Relaxed structures: amorphous Ta53La21Si18Ti8 oxide

A learned potential made each cell by melting and quenching, and DFT then relaxed it at 0 K.

A cell of the glass, with its volume free (La7O69Si6Ta17Ti2), relaxed in r2SCAN+rVV10:
101
Lattice="11.1315 0 0 0 11.1315 0 0 0 11.1315" pbc="T T T"
O 5.973 8.318 0.024
La 7.7 10.705 0.113
O 6.313 1.741 0.212
Ta 1.262 7.398 0.233
O 3.653 9.914 0.177
O 10.956 6.102 0.599
O 3.347 7.275 0.56
O 0.718 9.078 0.576
O 3.353 1.274 0.715
O 10.796 3.551 0.735
Si 10.495 1.947 0.845
O 8.256 4.561 0.941
O 8.951 1.642 1.072
O 5.297 3.761 1.358
Ta 9.833 5.035 1.72
O 5.639 10.09 1.678
O 0.433 1.346 1.885
O 6.155 6.307 1.923
Ta 3.921 10.894 1.885
Ta 6.237 8.224 1.958
O 8.007 8.857 2.042
Si 3.239 6.954 2.181
O 1.639 7.097 2.237
Si 5.295 5 2.411
O 2.095 10.576 2.445
La 7.045 2.37 2.616
O 3.752 5.473 2.58
O 7.49 0.183 2.724
O 4.67 1.32 2.892
O 4.295 8.009 2.865
O 9.311 6.309 3.053
O 10.026 3.814 3.219
O 10.09 10.755 3.263
Ta 0.766 0.39 3.514
O 6.057 4.441 3.736
Ta 8.415 10.008 3.68
O 4.234 10.244 3.83
O 6.426 8.682 3.935
O 2.438 1.192 4.445
Si 9.628 6.891 4.532
O 9.216 8.436 4.513
O 11.126 1.882 4.58
O 8.479 2.489 4.741
Si 10.006 3.072 4.661
Ta 4.314 0.804 4.784
O 0.106 6.906 4.844
O 6.042 1.705 5
Ta 4.807 8.634 4.98
O 0.697 10.186 4.955
O 2.838 8.375 5.128
O 4.648 6.632 5.246
O 2.743 4.704 5.369
Ta 1.039 8.455 5.448
O 7.737 10.679 5.402
O 8.862 6.04 5.704
La 6.627 5.285 5.816
O 10.434 3.922 5.964
O 4.643 10.354 6.099
La 1.718 2.853 6.207
Si 3.609 5.736 6.192
Ta 7.479 1.677 6.317
O 6.143 8.298 6.468
O 3.905 1.592 6.569
O 9.219 1.058 6.933
O 8.993 8.985 7.091
Ta 7.279 9.683 7.117
O 7.268 3.32 7.155
O 4.724 5.035 7.222
O 2.787 6.693 7.222
O 0.738 8.486 7.246
Ti 9.808 5.263 7.434
O 6.511 0.45 7.493
O 0.341 5.672 7.824
Ta 4.237 0.229 7.953
O 0.476 2.036 8.107
O 2.573 3.934 8.151
O 2.502 10.939 8.23
O 8.954 6.651 8.416
Ti 1.457 7.165 8.416
Ta 10.115 0.981 8.595
O 9.606 3.989 8.734
O 4.867 9.633 8.76
O 10.532 10.32 8.944
Ta 9.455 8.46 9.033
O 7.582 9.583 8.981
Ta 3.837 4.929 9.128
O 4.435 1.394 9.414
O 4.605 6.701 9.36
O 8.519 1.303 9.546
O 0.015 7.616 9.617
La 0.742 3.915 9.709
O 5.397 3.893 9.663
O 2.368 8.405 9.665
O 2.046 5.933 9.835
La 7.698 3.426 9.986
Ta 4.359 8.423 10.122
La 1.596 10.747 10.409
O 11.032 1.439 10.5
O 3.136 3.81 10.673
O 9.025 8.777 10.768
Ta 4.56 2.518 11.032

A cell of the glass, with its volume free (La7O69Si5Ta17Ti3), relaxed in r2SCAN+rVV10:
101
Lattice="11.1992 0 0 0 11.1992 0 0 0 11.1992" pbc="T T T"
O 10.044 4.601 0.03
O 4.742 9.444 0.12
Ta 6.509 4.422 0.155
O 2.999 6.587 0.331
La 8.382 9.352 0.451
Ta 3.243 10.386 0.457
O 5.354 5.963 0.674
O 10.973 8.754 0.718
Ta 1.289 7.597 0.765
Ta 1.54 2.361 1.102
O 1.544 0.415 1.179
O 5.275 3.4 1.357
O 7.804 4.818 1.423
O 9.892 10.937 1.53
Si 4.013 6.208 1.557
O 2.157 9.242 1.67
O 4.175 0.063 1.886
O 0.506 3.804 1.882
Ta 9.682 4.398 1.933
O 7.077 11.019 2.022
Ta 0.324 10.302 2.128
O 9.811 6.37 2.223
O 1.253 6.679 2.341
O 9.123 2.713 2.368
O 4.188 7.526 2.449
O 3.533 5.028 2.534
O 2.735 2.528 2.583
O 8.273 8.532 2.845
Ta 4.531 3.285 3.044
Si 9.597 7.676 3.126
Ta 5.641 11.106 3.124
O 10.887 8.709 3.238
La 9.032 0.791 3.523
O 5.465 1.759 3.608
O 0.151 0.019 3.688
O 5.43 9.355 3.811
O 5.856 4.346 3.938
La 1.556 4.923 3.904
O 10.241 4.554 3.98
Ti 3.957 8.141 4.117
O 2.541 9.671 4.467
O 9.581 7.228 4.718
O 7.02 0.088 4.847
O 3.387 3.538 4.978
O 2.593 7.082 4.963
O 5.139 7.005 5.131
O 4.357 0.255 5.337
Si 6.665 4.353 5.332
O 7.768 5.527 5.28
Ti 9.682 5.417 5.423
La 0.564 8.339 5.374
La 7.266 8.317 5.382
O 9.885 1.702 5.496
O 7.481 2.936 5.608
Si 3.328 10.29 5.75
O 0.256 5.918 5.993
O 4.192 8.961 6.114
O 9.531 9.511 6.16
Ta 6.003 0.624 6.411
O 5.561 4.444 6.538
Ti 3.918 3.668 6.691
Ta 3.968 7.048 6.74
Ta 8.94 2.404 6.85
O 9.729 4.133 6.845
O 2.98 5.405 7.044
O 2.438 10.679 7.056
O 6.198 10.277 7.23
O 7.983 7.275 7.272
O 4.656 1.932 7.379
O 7.236 1.557 7.673
O 0.465 8.895 7.739
O 9.632 0.594 7.765
O 5.344 6.897 7.919
Ta 10.004 9.913 7.886
La 0.725 4.833 8.052
O 2.932 8.152 8.111
O 2.815 3.248 8.251
O 0.319 2.554 8.389
Ta 1.953 9.811 8.728
O 9.834 5.944 8.9
O 8.989 2.604 9.015
Ta 7.99 7.026 9.094
O 9.07 8.908 9.082
O 0.276 10.871 9.196
Ta 4.014 2.232 9.385
Ta 10.557 1.473 9.467
Ta 7.389 1.486 9.684
O 2.992 0.029 9.803
O 5.546 0.999 9.773
O 7.092 5.441 9.798
O 5.074 3.624 9.867
La 4.642 7.567 9.998
O 6.841 8.202 10.027
O 8.618 0.239 10.257
O 2.204 8.927 10.439
Si 10.158 6.033 10.501
O 0.539 6.451 10.547
O 2.75 2.585 10.911
O 9.031 7.106 10.923
O 11.141 1.997 11.149
O 7.365 2.713 11.052

A cell of the glass, with its volume free (La7O69Si6Ta17Ti2), relaxed in r2SCAN+rVV10:
101
Lattice="11.5204 0 0 0 11.5204 0 0 0 11.5204" pbc="T T T"
O 2.297 9.481 0.318
O 4.843 9.573 0.252
O 0.038 4.136 0.473
La 8.977 4.488 0.617
O 8.743 1.953 0.743
Ta 0.813 2.292 0.691
Ta 3.333 11.001 0.66
O 1.802 0.616 0.757
O 6.631 3.86 0.752
O 2.151 6.236 0.893
O 6.629 7.232 1.028
La 0.035 9.364 0.996
O 11.08 6.854 1.096
O 9.727 11.059 1.124
Ti 5.749 8.79 1.546
O 7.188 10.017 1.466
Si 9.652 1.067 1.778
O 4.11 7.646 1.779
O 4.669 0.41 1.892
O 2.125 3.042 1.939
O 11.023 1.883 2.079
O 8.7 6.053 2.261
Si 7.227 6.646 2.446
O 9.824 8.769 2.614
Ta 8.613 10.166 2.611
Ta 2.569 6.912 2.655
La 6.201 2.899 2.844
O 2.781 10.577 2.775
O 0.185 10.742 2.902
O 1.185 8.053 2.958
O 8.871 0.602 3.131
O 6.155 5.609 3.089
O 8.371 3.516 3.281
Si 2.386 3.839 3.347
O 1.608 5.286 3.269
O 5.284 9.407 3.32
O 7.33 8.003 3.369
O 4.004 4.041 3.616
La 10.682 6.663 3.581
Ta 4.478 11.111 3.639
Ta 1.374 11.016 4.238
O 3.628 6.631 4.261
O 5.654 0.967 4.362
O 7.872 10.272 4.392
O 1.662 3.045 4.556
O 10.644 4.389 4.773
Ta 5.074 5.532 4.772
O 3.191 0.126 4.984
Ta 6.598 8.851 5.033
O 0.271 0.809 5.083
Ta 8.57 4.013 5.125
O 6.61 4.06 5.113
O 8.684 6.006 5.158
O 1.147 9.533 5.345
O 9.523 2.254 5.425
Ta 11.475 2.743 5.402
O 5.904 7.118 5.435
O 10.443 8.087 5.617
O 5.332 10.21 5.575
La 9.076 0.068 6.088
Ta 5.335 0.555 6.365
O 4.398 4.914 6.43
O 7.842 8.76 6.429
Si 11.467 9.085 6.372
O 4.564 2.261 6.503
Ti 8.881 7.114 6.622
O 7.027 0.762 6.886
O 10.796 10.406 6.99
O 0.257 2.743 7.183
O 8.727 4.02 7.158
Si 4.576 3.618 7.368
O 10.187 6.306 7.637
O 0.712 8.327 7.608
O 7.761 6.431 7.909
O 4.642 11.209 7.943
O 3.149 3.503 8.196
O 5.753 3.704 8.44
O 2.022 10.913 8.382
Ta 9.004 5.147 8.638
O 9.508 0.722 8.7
La 0.374 1.022 8.814
Si 3.543 10.702 8.966
Ta 1.251 9.119 9.205
O 3.317 9.073 9.249
O 9.571 3.373 9.686
Ta 3.105 3.818 10.017
O 0.046 10.217 10.021
O 7.179 2.123 10.119
O 7.629 4.964 10.128
O 1.9 5.282 10.109
Ta 9.029 1.71 10.199
O 10.281 5.755 10.213
Ta 6.107 3.732 10.419
O 4.563 5.166 10.393
O 1.054 7.67 10.383
O 3.67 11.504 10.365
O 1.705 2.568 10.456
O 4.458 2.722 10.835
O 10.935 1.482 10.956
La 3.667 7.3 10.981
Ta 0.37 5.909 11.22

A cell of the glass, with its volume free (La7O69Si5Ta17Ti3), relaxed in r2SCAN+rVV10:
101
Lattice="11.2443 0 0 0 11.2443 0 0 0 11.2443" pbc="T T T"
O 4.937 2.113 0.019
O 2.538 0.937 0.052
O 2.093 6.726 0.184
La 8.458 10.265 0.189
Si 0.316 3.077 0.284
O 10.8 7.035 0.304
O 0.083 1.458 0.534
O 6.202 6.71 0.482
O 11.151 9.956 0.506
O 1.859 3.479 0.611
Ta 7.621 5.431 0.595
O 7.603 3.548 0.74
Ta 5.64 8.517 1.038
O 10.463 3.797 1.242
Si 0.899 6.907 1.235
Ta 3.254 2.136 1.282
O 4.184 3.92 1.749
O 8.679 6.08 1.945
O 6.92 0.174 2.09
La 8.663 1.914 2.143
O 1.074 8.224 2.181
O 7.349 8.642 2.154
O 0.695 5.667 2.254
O 9.653 10.97 2.261
O 4.274 0.909 2.356
O 4.498 8.881 2.388
Ta 11.043 9.683 2.409
O 6.366 5.192 2.601
O 2.027 1.911 2.767
O 6.16 2.652 2.978
Si 5.29 4.007 2.966
Ta 10.81 4.444 3.134
O 8.832 3.878 3.331
O 9.77 8.514 3.257
O 10.811 2.48 3.418
O 1.018 10.704 3.443
Ta 5.816 0.748 3.459
Si 8.162 8.578 3.595
Ti 7.982 5.413 3.713
O 2.841 6.397 3.863
Ta 0.85 1.257 4.088
O 4.399 4.216 4.297
O 7.644 1.208 4.383
O 9.968 5.688 4.354
O 1.067 4.187 4.463
O 7.699 7.26 4.493
La 3.583 8.502 4.471
O 7.923 9.859 4.562
O 4.929 10.617 4.631
Ta 2.726 4.986 4.977
O 10.445 0.633 5.096
O 4.932 1.742 5.142
O 7.005 4.865 5.202
Ta 8.711 0.128 5.51
O 2.085 1.481 5.482
O 4.998 7.002 5.696
Ta 3.645 0.378 5.86
O 2.715 10.024 5.932
Ta 6.601 6.43 6.301
O 1.8 5.999 6.389
La 10.687 5.574 6.556
O 3.533 4.242 6.739
O 9.367 10.046 6.832
La 5.704 2.861 6.9
O 7.845 1.048 6.981
O 8.479 5.507 7.312
O 7.177 7.982 7.369
O 4.178 0.892 7.548
O 0.895 3.553 7.553
O 6.032 5.272 7.719
O 9.988 7.555 7.783
O 10.077 1.97 7.963
Ta 2.33 4.9 8.117
Ta 8.606 8.933 8.105
Si 0.231 2.491 8.591
O 3.987 9.235 8.623
Ti 7.648 4.926 8.797
O 0.415 5.71 8.835
Ta 8.546 1.145 8.859
O 8.011 3.19 8.869
O 3.061 6.518 8.899
O 1.157 1.212 9.007
O 7.817 10.523 8.952
O 6.258 1.575 9.054
O 0.88 8.281 9.296
O 3.156 3.909 9.414
Ta 10.733 7.17 9.63
O 10.115 0.091 9.749
Ta 2.865 8.324 9.705
La 4.405 0.088 9.763
O 9.151 8.484 9.931
O 11.155 3.315 9.975
O 6.184 4.514 10.221
O 8.609 5.777 10.209
O 2.203 10.078 10.309
Ta 0.705 0.085 10.55
Ti 6.522 2.66 10.555
O 8.081 1.355 10.792
La 3.945 5.381 11.047
O 4.192 7.998 11.045
O 6.054 9.94 11.162

A cell of the glass, with its volume free (La7O69Si6Ta17Ti2), relaxed in r2SCAN+rVV10:
101
Lattice="11.2873 0 0 0 11.2873 0 0 0 11.2873" pbc="T T T"
Si 2.148 5.129 0.028
O 9.466 11.016 0.168
Ta 2.163 0.151 0.337
O 6.99 1.062 0.277
La 7.604 8.477 0.284
Ta 8.899 1.503 0.38
O 8.078 3.373 0.354
O 0.888 4.117 0.378
O 10.123 7.755 0.515
Ta 4.507 9.739 0.51
Ta 10.862 6.106 0.657
O 1.894 1.897 1.095
O 0.726 10.483 1.072
O 5.687 5.156 1.241
O 5.007 7.909 1.196
Ta 7.572 4.899 1.324
O 3.059 5.31 1.336
O 10.513 2.098 1.394
Si 0.644 2.868 1.457
O 9.655 4.997 1.616
O 6.008 10.428 1.666
Si 6.7 0.598 1.813
O 3.399 11.037 1.983
Ta 4.443 6.362 2.13
O 7.779 6.721 2.196
O 8.425 9.205 2.247
O 8.222 0.917 2.395
O 0.397 6.463 2.444
La 10.322 10.425 2.67
O 5.776 1.519 2.85
O 0.765 3.637 2.854
O 7.564 3.943 3.009
O 3.113 7.512 3.129
Ta 3.665 1.016 3.438
Ta 8.004 8.008 3.719
O 1.912 1.442 3.841
O 3.845 2.982 3.826
O 5.267 6.004 3.751
La 9.906 4.707 3.962
Ta 1.403 7.168 3.958
O 0.715 8.894 4.024
O 6.427 8.75 4.175
Ta 6.984 2.515 4.307
Ta 2.057 3.425 4.398
O 2.166 5.282 4.392
O 10.917 0.396 4.463
O 9.405 8.887 4.597
O 8.857 2.624 4.818
O 4.048 11.215 4.801
O 7.974 6.311 4.853
O 0.088 3.248 5.205
O 11.166 6.406 5.17
Ti 6.234 5.722 5.289
La 4.422 8.887 5.279
O 6.819 1.005 5.388
O 6.283 3.794 5.44
Ta 10.38 1.686 5.683
O 2.257 7.681 5.858
O 9.183 0.152 6.193
La 10.821 9.702 6.23
O 2.352 3.051 6.263
O 5.387 6.797 6.315
O 5.724 10.179 6.68
Ta 7.38 11.015 6.811
O 0.538 0.806 6.911
Ti 11.099 6.167 6.976
O 8.169 9.228 7.182
O 10.072 4.751 7.261
O 10.015 7.559 7.53
O 9.856 2.239 7.592
O 3.518 9.299 7.584
O 3.919 4.648 7.744
O 1.394 5.937 7.774
Ta 2.453 7.786 7.764
Ta 2.483 3.375 8.064
Si 8.594 8.053 8.191
O 7.562 6.791 8.341
O 0.965 8.707 8.308
O 6.952 0.552 8.356
O 3.33 1.881 8.566
O 10.311 10.748 8.623
La 4.684 11.144 8.646
Ta 11.149 1.084 8.656
O 0.686 3.143 8.791
Ta 9.852 3.845 8.942
O 8.001 4.25 8.939
Si 4.164 5.478 9.089
O 3.631 6.985 9.099
Si 7.25 5.612 9.416
O 5.671 5.338 9.567
O 8.891 8.619 9.66
O 1.178 0.418 9.958
O 9.855 2.098 10.013
O 3.054 4.603 10.052
O 10.318 5.19 10.16
La 11.144 9.365 10.333
O 5.592 9.488 10.331
O 4.004 0.253 10.912
O 7.723 6.068 10.902
O 1.305 6.487 11.042
O 2.724 9.437 11.212
